Relaxed crystal structures

ScAlO3 (P63/mmc), relaxed in r2SCAN+U:
{"group": "P6_3/mmc", "cell": {"a": 3.22, "c": 11.52}, "sites": [["Sc", "2a", 0, 0, 0], ["Al", "2c", "1/3", "2/3", 0.25], ["O", "2b", 0, 0, 0.25], ["O", "4f", "1/3", "2/3", 0.0881]]}

NaFeO2 (R3), relaxed in r2SCAN+U:
{"group": "R3", "cell": {"a": 8.773, "c": 8.625}, "sites": [["Na", "9b", 0.3144, 0.216, 0.5174], ["Fe", "9b", 0.2242, 0.0152, 0.9131], ["O", "9b", 0.1962, 0.21, -0.0508], ["O", "9b", 0.3817, 0.0018, 0.0528]]}
